Relaxed structures from a DFT study of an O vacancy near the interface of amorphous HfO2 on amorphous InGaZnO4

They can include metastable forms and reference structures, such as a clean host or a free molecule. Learned potentials proposed many of the starting structures, and made any amorphous part.

A reaction's end (Ga20H2Hf40In20O159Zn20), relaxed in r2SCAN:
261
Lattice="11 0 0 0 11 0 0 0 26.3517" pbc="T T T"
O 6.076 8.363 0.151
In 1.708 9.328 0.244
H 7.601 1.759 0.271
O 5.165 0.025 0.406
O 4.354 5.723 0.415
O 3.436 8.282 0.645
Ga 0.872 4.427 0.693
Zn 5.171 1.984 0.901
O 10.361 5.668 0.942
O 0.168 8.021 1.091
In 9.822 2.268 1.2
O 7.811 10.272 1.259
Zn 6.892 7.354 1.608
O 7.219 5.391 1.686
In 4.807 9.575 1.829
In 9.692 9.563 1.84
O 0.729 10.342 1.842
O 6.743 2.465 1.929
In 1.907 1.058 1.959
O 0.775 2.884 1.994
O 1.833 5.398 1.992
O 3.7 2.144 2.189
In 3.658 6.583 2.242
Ga 8.987 5.611 2.344
O 8.698 7.588 2.269
Zn 7.306 0.714 2.401
Ga 0.659 6.835 2.441
O 9.265 1.005 2.816
O 9.293 3.771 2.762
O 5.356 7.784 2.793
O 3.211 10.466 2.842
Zn 3.038 3.782 2.912
Zn 6.266 4.068 2.9
O 2.011 7.877 3.074
O 4.598 4.88 3.409
O 5.881 10.856 3.44
Ga 1.619 9.634 3.61
O 10.473 6.075 3.662
Zn 4.229 0.924 3.76
In 0.18 3.992 3.879
O 10.343 9.314 3.902
O 1.242 0.614 4.117
Zn 8.456 2.538 4.152
O 7.736 6.012 4.46
O 2.076 4.01 4.579
In 9.147 7.668 4.584
In 10.232 0.328 4.694
In 5.801 7.197 4.767
O 6.809 3.292 4.894
O 3.679 6.781 4.934
Ga 6.839 10.389 4.946
O 7.303 8.664 5.016
O 10.233 2.693 5.228
O 8.199 0.668 5.319
O 3.743 1.748 5.402
O 2.094 9.423 5.445
In 3.747 4.758 5.585
Ga 7.324 4.826 5.825
In 2.049 0.631 6.14
Zn 5.431 2.198 6.082
Ga 3.017 7.982 6.124
O 5.712 5.615 6.299
O 5.952 0.106 6.386
O 9.934 7.567 6.53
O 0.008 10.735 6.564
O 4.782 8.447 6.713
Zn 0.437 8.798 6.863
Ga 10.643 3.087 7.007
Ga 7.744 0.989 7.166
O 8.376 4.888 7.347
O 0.105 4.809 7.428
O 1.865 7.447 7.44
Ga 4.874 10.108 7.514
O 1.007 1.944 7.646
O 3.317 4.501 7.613
Ga 9.771 6.122 7.612
O 6.479 2.299 7.685
Zn 5.589 6.943 7.746
O 3.147 10.709 7.746
O 9.208 2.182 7.806
Zn 1.778 5.615 8.105
O 8.478 10.604 8.127
In 10.417 0.418 8.507
O 7.238 7.237 8.708
In 7.792 3.512 8.923
O 0.599 9.544 8.892
O 5.759 10.396 9.082
Zn 2.036 2.271 9.204
Ga 4.21 4.521 9.297
O 4.537 6.439 9.282
In 7.586 9.164 9.283
Ga 2.385 9.984 9.295
Zn 5.501 1.383 9.447
O 10.276 6.681 9.358
O 3.945 2.652 9.582
O 3.662 8.89 10.015
O 6.093 4.465 10.056
O 2.428 5.38 10.145
Ga 10.908 8.329 10.116
O 2.173 0.453 10.332
O 7.179 1.965 10.251
O 10.08 0.957 10.478
O 9.043 3.97 10.57
In 6.344 6.578 10.574
Ga 3.171 7.131 10.559
O 9.283 9.028 10.647
Ga 9.648 5.688 10.794
O 1.338 2.734 10.987
O 1.415 7.891 11.104
O 6.503 8.747 11.123
Ga 4.942 9.834 11.105
In 8.249 0.597 11.334
O 5.115 0.659 11.352
Zn 0.651 0.592 11.586
In 3.418 1.804 11.6
O 8.192 6.405 11.649
Zn 6.732 3.298 11.704
Ga 1.719 4.39 11.658
O 0.011 5.195 11.925
O 4.558 6.73 11.915
O 3.51 3.881 12.164
In 9.851 3.177 12.396
In 8.567 8.414 12.572
O 0.302 9.939 12.595
O 4.226 9.392 12.775
O 7.904 2.13 12.877
Ga 4.474 5.196 12.891
Ga 1.058 8.305 12.976
O 8.108 10.483 13.052
O 10.759 1.539 13.235
O 6.197 4.496 13.17
O 2.654 0.982 13.348
O 10.393 7.46 13.371
Zn 5.5 8.19 13.446
O 2.012 6.66 13.465
O 1.198 3.899 13.603
Zn 7.773 5.761 13.697
O 7.202 7.587 13.864
Zn 10.205 10.694 13.923
O 9.387 4.556 13.978
Hf 0.218 5.689 14.115
Zn 3.276 10.278 14.143
Hf 1.415 2.096 14.442
Hf 7.418 0.952 14.611
O 4.256 5.474 14.726
O 1.847 8.819 14.751
O 5.652 2.231 15.046
Hf 2.988 7.083 15.266
O 4.7 8.174 15.302
Hf 5.683 4.207 15.377
O 8.952 10.86 15.415
O 0.665 0.295 15.535
O 8.43 2.344 15.703
O 7.34 5.198 15.701
O 6.071 10.808 15.7
O 2.875 2.589 15.826
O 0.096 2.782 15.929
O 1.652 5.602 15.851
O 10.198 6.001 15.901
O 3.343 10.68 16.058
Hf 9.189 4.248 16.173
Hf 4.495 1.236 16.476
Hf 10.001 1.14 16.565
Hf 5.825 9.02 16.729
Hf 1.302 9.709 16.679
O 7.52 8.07 16.888
O 2.402 7.821 17.136
O 10.796 8.249 17.123
O 5.358 4.255 17.318
Hf 1.748 3.347 17.433
Hf 0.593 6.4 17.433
O 10.879 4.335 17.634
O 10.433 10.583 17.84
O 5.094 7.369 17.892
O 5.791 1.437 18.005
O 8.312 4.591 17.957
Hf 6.74 6.062 18.112
Hf 9.023 8.755 18.105
O 3.421 2.256 18.235
O 9.307 1.979 18.278
O 2.216 10.241 18.34
O 5.082 9.887 18.5
O 0.987 1.979 18.631
O 2.104 5.116 18.558
O 7.927 10.392 18.582
Hf 3.546 8.47 18.964
Hf 5.15 3.195 19.108
O 8.105 7.167 19.148
Hf 9.834 3.783 19.276
O 10.594 6.106 19.313
Hf 9.611 0.426 19.622
Hf 2.499 0.836 19.631
Hf 6.259 0.238 19.714
O 5.865 5.225 19.689
O 1.661 7.745 19.659
O 9.952 8.853 19.99
O 6.802 2.476 20.07
O 4.495 1.272 20.345
Hf 1.369 5.729 20.363
O 8.656 4.817 20.517
O 0.449 0.141 20.602
O 4.24 7.568 20.623
O 2.953 9.901 20.593
O 9.656 2.203 20.717
O 4.077 3.842 20.744
O 0.405 4.013 20.748
O 8.053 0.18 20.935
Hf 9.252 6.766 20.87
Hf 0.827 9.092 20.968
O 2.188 1.962 21.358
O 5.92 9.919 21.407
Hf 7.476 3.595 21.569
Hf 4.621 5.716 21.567
O 0.152 7.062 21.736
O 7.83 7.85 21.815
Hf 0.304 2.206 21.871
O 2.512 5.946 21.991
Hf 4.146 9.214 22.228
Hf 4.005 2.337 22.267
O 6.471 5.208 22.259
Hf 7.832 9.78 22.377
O 2.043 8.711 22.598
O 9.908 9.592 22.634
O 6.082 2.43 22.718
O 4.005 0.224 22.816
O 8.941 5.723 22.834
O 8.646 2.936 23.078
O 5.023 7.361 23.06
O 4.107 4.278 23.188
Hf 1.481 6.985 23.445
O 0.506 0.813 23.493
O 0.322 3.38 23.522
Hf 7.2 6.708 23.51
O 7.112 8.744 24.065
O 8.406 0.195 24.159
O 3.109 2.099 24.214
Hf 7.162 2.082 24.328
Hf 9.624 4.422 24.267
Hf 10.308 10.407 24.414
O 3.972 9.281 24.497
O 6.068 0.376 24.584
O 0.047 6.021 24.585
O 2.914 6.363 24.692
Hf 4.037 0.27 24.835
O 5.849 5.827 24.863
O 0.571 8.648 24.884
Hf 1.109 2.084 25.019
Hf 3.982 4.359 25.158
O 8.428 6.307 25.248
Hf 4.536 7.412 25.308
O 8.093 3.601 25.395
O 5.462 2.959 25.564
Hf 7.116 9.943 25.709
O 9.182 9.154 25.789
Hf 10.097 7.262 25.856
O 10.632 0.864 25.99
O 10.663 3.429 25.953
O 2.218 3.71 25.975
O 2.307 0.414 26.089
Zn 6.937 4.921 26.206
H 8.023 1.218 26.274

A reaction's end (Ga20H2Hf40In20O159Zn20), relaxed in r2SCAN:
261
Lattice="11 0 0 0 11 0 0 0 26.3517" pbc="T T T"
O 6.064 8.436 0.162
In 1.709 9.337 0.253
O 5.193 0.075 0.367
O 4.338 5.739 0.441
Ga 0.795 4.392 0.709
O 3.44 8.307 0.664
Zn 5.115 2.005 0.904
O 10.31 5.622 0.937
In 9.683 2.175 1.063
H 7.976 2.386 1.149
O 0.157 7.998 1.133
O 7.79 10.2 1.358
Zn 6.857 7.278 1.503
O 7.164 5.29 1.669
In 4.913 9.594 1.811
In 1.83 1.085 1.935
In 9.674 9.52 1.868
O 0.752 10.306 1.906
O 0.597 2.871 1.98
O 1.79 5.4 2.008
O 3.499 2.261 2.057
In 3.632 6.622 2.202
Zn 7.347 0.8 2.287
Ga 8.953 5.577 2.32
O 8.635 7.497 2.269
Ga 0.665 6.864 2.508
O 6.089 2.228 2.591
O 5.359 7.736 2.779
O 3.309 10.576 2.768
O 9.286 0.988 2.934
Zn 2.982 3.858 2.889
O 9.202 3.856 2.981
Zn 6.254 4.099 2.979
O 2.051 7.897 3.099
O 5.944 10.726 3.431
Zn 4.481 1.162 3.548
O 4.56 4.894 3.5
Ga 1.833 9.698 3.57
O 10.488 6.108 3.704
In 0.118 3.978 3.866
O 10.196 9.272 3.93
O 1.273 0.608 4.122
Zn 8.463 2.471 4.204
O 7.662 5.993 4.516
O 2.016 4.027 4.581
In 9.086 7.62 4.587
In 10.257 0.27 4.685
In 5.774 7.156 4.744
Ga 6.865 10.342 4.935
O 6.865 3.261 5.042
O 3.669 6.802 4.985
O 7.258 8.602 5.137
O 3.825 1.81 5.303
O 10.278 2.647 5.264
O 8.224 0.605 5.383
O 2.219 9.489 5.414
In 3.689 4.772 5.572
Ga 7.299 4.825 5.896
In 2.138 0.66 6.073
Zn 5.493 2.145 6.069
Ga 3.025 8.018 6.15
O 5.666 5.58 6.336
O 5.97 0.084 6.386
O 9.909 7.532 6.54
O 0.057 10.695 6.555
O 4.763 8.445 6.784
Zn 0.396 8.776 6.863
Ga 10.67 3.064 7.011
Ga 7.752 0.946 7.185
O 8.37 4.884 7.399
O 1.827 7.455 7.411
O 0.097 4.786 7.474
Ga 4.891 10.117 7.523
O 1.051 1.923 7.611
O 3.291 4.496 7.596
Ga 9.77 6.107 7.638
O 6.489 2.249 7.726
Zn 5.592 6.94 7.746
O 3.172 10.757 7.741
O 9.231 2.16 7.818
Zn 1.766 5.627 8.115
O 8.499 10.584 8.167
In 10.45 0.395 8.474
O 7.235 7.224 8.714
In 7.818 3.469 8.942
O 0.612 9.533 8.896
O 5.777 10.395 9.089
Zn 2.049 2.267 9.182
Ga 4.213 4.52 9.277
O 4.534 6.424 9.278
In 7.584 9.146 9.294
Ga 2.395 9.998 9.273
O 10.276 6.691 9.37
Zn 5.518 1.385 9.46
O 3.955 2.663 9.564
O 6.112 4.451 10.028
O 3.661 8.892 9.994
O 2.413 5.393 10.119
Ga 10.913 8.342 10.139
O 2.176 0.461 10.311
O 7.204 1.94 10.279
O 10.13 0.93 10.439
O 9.061 3.964 10.576
In 6.341 6.561 10.581
Ga 3.172 7.133 10.556
O 9.28 9.028 10.651
Ga 9.647 5.689 10.802
O 1.353 2.75 10.952
O 1.423 7.889 11.105
O 6.491 8.734 11.109
Ga 4.941 9.835 11.101
O 5.084 0.665 11.332
In 8.336 0.615 11.353
Zn 0.679 0.587 11.59
In 3.407 1.825 11.591
Ga 1.713 4.402 11.644
O 8.19 6.409 11.643
Zn 6.747 3.289 11.713
O 0.018 5.211 11.919
O 4.55 6.73 11.899
O 3.501 3.902 12.144
In 9.873 3.199 12.43
In 8.575 8.418 12.586
O 0.283 9.918 12.565
O 4.227 9.398 12.769
O 7.935 2.138 12.877
Ga 4.464 5.207 12.898
Ga 1.065 8.299 12.985
O 8.057 10.477 13.02
O 6.184 4.497 13.14
O 10.773 1.528 13.199
O 2.634 0.977 13.318
O 10.395 7.459 13.371
O 2.019 6.655 13.461
Zn 5.502 8.217 13.47
O 1.18 3.886 13.585
Zn 7.76 5.755 13.704
O 7.198 7.585 13.853
Zn 10.267 10.689 13.948
O 9.391 4.57 13.97
Hf 0.226 5.69 14.13
Zn 3.284 10.287 14.15
Hf 1.427 2.093 14.458
Hf 7.413 0.94 14.606
O 4.26 5.486 14.725
O 1.849 8.825 14.738
O 5.644 2.227 15.043
Hf 2.987 7.097 15.277
O 4.696 8.193 15.308
Hf 5.671 4.201 15.39
O 8.96 10.852 15.377
O 0.666 0.29 15.506
O 8.422 2.332 15.689
O 7.34 5.171 15.658
O 6.079 10.805 15.707
O 2.878 2.599 15.826
O 1.645 5.612 15.84
O 0.084 2.777 15.909
O 10.191 5.991 15.901
O 3.34 10.703 16.049
Hf 9.182 4.239 16.177
Hf 4.506 1.24 16.5
Hf 9.993 1.138 16.552
Hf 1.288 9.709 16.699
Hf 5.826 9.019 16.759
O 7.504 8.031 16.894
O 2.387 7.829 17.133
O 10.788 8.237 17.114
O 5.364 4.254 17.323
Hf 0.585 6.391 17.444
Hf 1.751 3.34 17.454
O 10.872 4.319 17.634
O 10.453 10.575 17.803
O 8.293 4.593 17.939
O 5.075 7.376 17.894
O 5.815 1.445 18.018
Hf 6.723 6.072 18.136
Hf 9.015 8.732 18.108
O 3.436 2.26 18.244
O 9.297 1.964 18.252
O 2.224 10.246 18.333
O 5.078 9.896 18.507
O 7.924 10.375 18.539
O 0.996 1.956 18.615
O 2.094 5.117 18.557
Hf 3.522 8.478 18.99
Hf 5.168 3.196 19.137
O 8.091 7.164 19.168
Hf 9.813 3.762 19.276
O 10.574 6.109 19.302
Hf 9.632 0.4 19.605
Hf 6.272 0.236 19.724
Hf 2.514 0.828 19.66
O 5.835 5.25 19.695
O 1.64 7.747 19.668
O 9.941 8.885 19.966
O 6.815 2.494 20.11
O 4.516 1.271 20.353
Hf 1.357 5.737 20.375
O 8.624 4.786 20.503
O 0.471 0.134 20.591
O 4.231 7.575 20.637
O 2.959 9.903 20.59
O 9.693 2.169 20.67
O 0.384 4.018 20.73
O 4.103 3.833 20.77
O 8.072 0.151 20.902
Hf 9.237 6.709 20.885
Hf 0.775 9.094 21.007
O 2.202 1.982 21.36
O 5.932 9.916 21.417
Hf 7.479 3.583 21.648
Hf 4.626 5.721 21.59
O 0.136 7.019 21.737
O 7.85 7.816 21.828
Hf 0.309 2.207 21.867
O 2.509 5.934 21.995
Hf 4.138 9.218 22.236
Hf 4.042 2.342 22.297
O 6.466 5.213 22.281
Hf 7.843 9.75 22.363
O 2.036 8.69 22.592
O 10.016 9.527 22.581
O 3.935 0.226 22.802
O 6.105 2.43 22.78
O 8.924 5.659 22.824
O 8.761 2.833 23.033
O 5.027 7.373 23.073
O 4.105 4.288 23.206
O 0.54 0.809 23.474
O 0.391 3.388 23.499
Hf 1.486 6.97 23.456
Hf 7.207 6.713 23.556
O 8.475 0.116 23.989
O 7.162 8.755 24.079
Hf 9.655 4.392 24.244
Hf 7.319 1.926 24.336
O 3.18 2.131 24.278
O 6.048 0.288 24.414
Hf 10.366 10.37 24.373
O 3.93 9.268 24.486
O 0.046 6.017 24.593
O 2.918 6.368 24.709
Hf 4.06 0.247 24.823
O 5.853 5.866 24.904
O 0.598 8.625 24.9
Hf 1.129 2.079 25.011
Hf 3.93 4.367 25.175
O 8.438 6.354 25.245
O 8.066 3.611 25.259
Hf 4.549 7.437 25.314
O 5.47 3.096 25.728
Hf 7.192 10.067 25.716
O 9.237 9.198 25.821
O 10.656 3.393 25.895
Hf 10.094 7.251 25.868
O 10.684 0.816 25.961
H 7.604 0.995 26.036
O 2.176 3.726 26
O 2.309 0.391 26.083
Zn 6.796 4.714 26.203

A reaction's end (Ga20H2Hf40In20O159Zn20), relaxed in r2SCAN:
261
Lattice="11 0 0 0 11 0 0 0 26.3517" pbc="T T T"
O 6.091 8.372 0.138
H 8.141 1.487 0.167
In 1.723 9.31 0.251
O 4.401 5.712 0.403
O 5.169 0.062 0.483
O 3.453 8.266 0.64
Ga 0.825 4.337 0.689
O 10.327 5.574 0.822
Zn 5.03 1.99 0.9
In 9.735 2.064 1.031
O 0.193 7.934 1.113
O 7.778 10.101 1.344
H 7.213 2.911 1.442
Zn 6.881 7.333 1.598
O 7.186 5.335 1.671
In 4.825 9.559 1.838
O 0.681 2.795 1.947
In 9.701 9.462 1.851
O 0.73 10.277 1.858
In 1.875 1.02 1.964
O 1.806 5.34 1.974
O 6.6 2.516 2.08
O 3.646 2.136 2.241
Ga 9.006 5.526 2.209
In 3.647 6.566 2.188
O 8.694 7.486 2.249
Zn 7.316 0.654 2.318
Ga 0.68 6.785 2.491
O 9.21 3.687 2.676
O 9.226 0.952 2.829
O 5.342 7.755 2.8
Zn 3.001 3.785 2.943
O 3.212 10.433 2.862
Zn 6.296 4.3 3.141
O 2.031 7.831 3.095
O 4.519 4.918 3.442
O 5.882 10.916 3.431
O 10.43 5.979 3.606
Ga 1.635 9.595 3.622
Zn 4.191 0.899 3.793
In 0.118 3.885 3.805
O 10.305 9.234 3.91
O 1.21 0.574 4.115
Zn 8.439 2.501 4.163
O 7.596 5.97 4.484
In 9.074 7.582 4.546
O 1.995 3.989 4.583
In 10.194 0.26 4.675
In 5.713 7.203 4.812
O 6.79 3.287 4.916
Ga 6.819 10.388 4.934
O 3.614 6.77 5.022
O 7.257 8.652 4.981
O 10.197 2.667 5.226
O 8.179 0.655 5.328
O 3.696 1.738 5.425
O 2.054 9.399 5.465
In 3.644 4.746 5.634
Ga 7.255 4.813 5.9
In 2.002 0.61 6.148
Zn 5.382 2.186 6.111
Ga 2.971 7.981 6.201
O 5.924 0.099 6.378
O 5.636 5.58 6.354
O 9.894 7.524 6.491
O 10.964 10.72 6.562
O 4.754 8.444 6.741
Zn 0.37 8.784 6.86
Ga 10.625 3.08 6.997
Ga 7.726 0.985 7.168
O 8.343 4.888 7.381
O 0.071 4.795 7.457
O 1.804 7.456 7.504
Ga 4.853 10.115 7.522
Ga 9.746 6.115 7.621
O 0.979 1.93 7.65
O 6.462 2.295 7.689
O 3.239 4.481 7.663
O 3.118 10.693 7.747
O 9.187 2.181 7.805
Zn 5.567 6.94 7.771
O 8.456 10.604 8.138
Zn 1.723 5.62 8.17
In 10.395 0.422 8.514
O 7.221 7.24 8.718
In 7.783 3.5 8.944
O 0.569 9.559 8.899
O 5.742 10.401 9.086
Zn 2.03 2.277 9.196
Ga 4.188 4.52 9.319
O 4.516 6.433 9.302
In 7.565 9.167 9.296
Ga 2.361 9.978 9.303
O 10.262 6.689 9.362
Zn 5.492 1.381 9.458
O 3.939 2.648 9.587
O 3.65 8.891 10.019
O 6.082 4.463 10.069
Ga 10.891 8.34 10.124
O 2.41 5.39 10.176
O 2.166 0.456 10.332
O 7.168 1.961 10.265
O 10.067 0.974 10.486
O 9.036 3.974 10.581
In 6.338 6.575 10.588
Ga 3.16 7.138 10.58
O 9.266 9.039 10.657
Ga 9.643 5.691 10.804
O 1.341 2.738 10.989
O 1.403 7.908 11.105
O 6.485 8.749 11.131
Ga 4.925 9.836 11.112
In 8.244 0.595 11.346
O 5.109 0.658 11.363
Zn 0.646 0.614 11.587
In 3.412 1.804 11.6
Zn 6.721 3.298 11.717
Ga 1.717 4.388 11.678
O 8.19 6.415 11.659
O 0.005 5.196 11.933
O 4.556 6.735 11.928
O 3.52 3.883 12.161
In 9.842 3.181 12.407
In 8.572 8.424 12.589
O 0.299 9.954 12.59
O 4.21 9.391 12.78
O 7.905 2.136 12.885
Ga 4.473 5.198 12.903
Ga 1.064 8.326 12.981
O 8.098 10.489 13.065
O 10.773 1.558 13.249
O 6.199 4.503 13.178
O 2.663 0.994 13.357
O 10.399 7.476 13.376
Zn 5.501 8.197 13.442
O 2.019 6.682 13.461
O 1.221 3.917 13.611
Zn 7.775 5.769 13.705
O 7.203 7.597 13.874
Zn 10.229 10.707 13.936
O 9.397 4.566 13.984
Hf 0.228 5.707 14.116
Zn 3.291 10.297 14.158
Hf 1.437 2.114 14.457
Hf 7.431 0.959 14.621
O 4.262 5.487 14.735
O 1.856 8.84 14.755
O 5.666 2.24 15.066
Hf 2.999 7.108 15.264
O 4.713 8.194 15.303
Hf 5.692 4.219 15.387
O 8.969 10.862 15.418
O 0.685 0.306 15.535
O 8.45 2.349 15.706
O 7.353 5.206 15.698
O 6.092 10.823 15.72
O 2.897 2.596 15.848
O 1.663 5.63 15.84
O 0.117 2.786 15.941
O 10.209 6.013 15.903
O 3.367 10.7 16.069
Hf 9.207 4.256 16.173
Hf 4.527 1.247 16.51
Hf 10.019 1.146 16.562
Hf 5.845 9.027 16.733
Hf 1.326 9.729 16.697
O 7.537 8.068 16.902
O 2.418 7.84 17.139
O 10.816 8.262 17.121
O 5.39 4.265 17.328
Hf 0.612 6.412 17.425
Hf 1.78 3.352 17.458
O 10.909 4.346 17.633
O 10.478 10.6 17.84
O 8.331 4.603 17.949
O 5.108 7.392 17.888
O 5.855 1.462 18.03
Hf 6.763 6.088 18.105
Hf 9.052 8.764 18.113
O 9.341 1.988 18.28
O 3.472 2.264 18.259
O 2.253 10.262 18.352
O 5.117 9.911 18.505
O 2.137 5.133 18.551
O 7.971 10.408 18.581
O 1.03 2.001 18.673
Hf 3.567 8.493 18.973
Hf 5.216 3.212 19.13
O 8.133 7.178 19.157
Hf 9.858 3.789 19.27
O 10.621 6.12 19.305
Hf 9.661 0.441 19.627
Hf 6.311 0.244 19.723
Hf 2.553 0.847 19.662
O 5.855 5.281 19.673
O 1.688 7.768 19.676
O 9.986 8.87 19.981
O 6.849 2.506 20.142
O 4.56 1.272 20.369
Hf 1.407 5.75 20.354
O 8.657 4.807 20.489
O 0.496 0.159 20.605
O 4.279 7.591 20.622
O 2.999 9.923 20.609
O 9.687 2.225 20.727
O 0.438 4.034 20.734
O 4.142 3.829 20.759
O 8.111 0.182 20.94
Hf 9.286 6.731 20.859
Hf 0.834 9.11 20.995
O 2.262 1.969 21.397
O 5.991 9.91 21.415
Hf 4.683 5.717 21.545
Hf 7.595 3.559 21.659
O 0.181 7.042 21.739
O 7.904 7.83 21.833
Hf 0.362 2.236 21.867
O 2.566 5.939 21.971
O 6.52 5.184 22.245
Hf 4.2 9.216 22.222
Hf 4.107 2.332 22.288
Hf 7.906 9.768 22.371
O 2.087 8.704 22.599
O 10.01 9.565 22.59
O 4.096 0.231 22.84
O 6.195 2.436 22.839
O 8.964 5.623 22.805
O 5.067 7.368 23.042
O 8.796 2.84 23.149
O 4.156 4.27 23.184
Hf 1.536 6.967 23.42
O 0.574 0.806 23.456
O 0.439 3.392 23.51
Hf 7.247 6.692 23.506
O 8.481 0.14 24.131
O 7.163 8.753 24.066
O 3.23 2.11 24.272
Hf 9.693 4.42 24.284
Hf 7.326 2.054 24.436
Hf 10.395 10.385 24.387
O 4.022 9.276 24.488
O 0.102 6.008 24.558
O 6.147 0.406 24.696
O 2.955 6.339 24.688
O 5.872 5.858 24.835
Hf 4.115 0.248 24.863
O 0.623 8.627 24.882
Hf 1.184 2.046 24.993
Hf 3.954 4.355 25.143
O 8.478 6.395 25.189
Hf 4.579 7.417 25.284
O 8.082 3.727 25.359
O 5.51 3.074 25.72
Hf 7.222 9.934 25.723
Hf 10.15 7.248 25.827
O 9.264 9.178 25.822
O 10.814 0.743 25.95
O 10.675 3.311 25.893
O 2.219 3.691 25.989
O 2.397 0.381 26.111
Zn 6.746 4.846 26.216
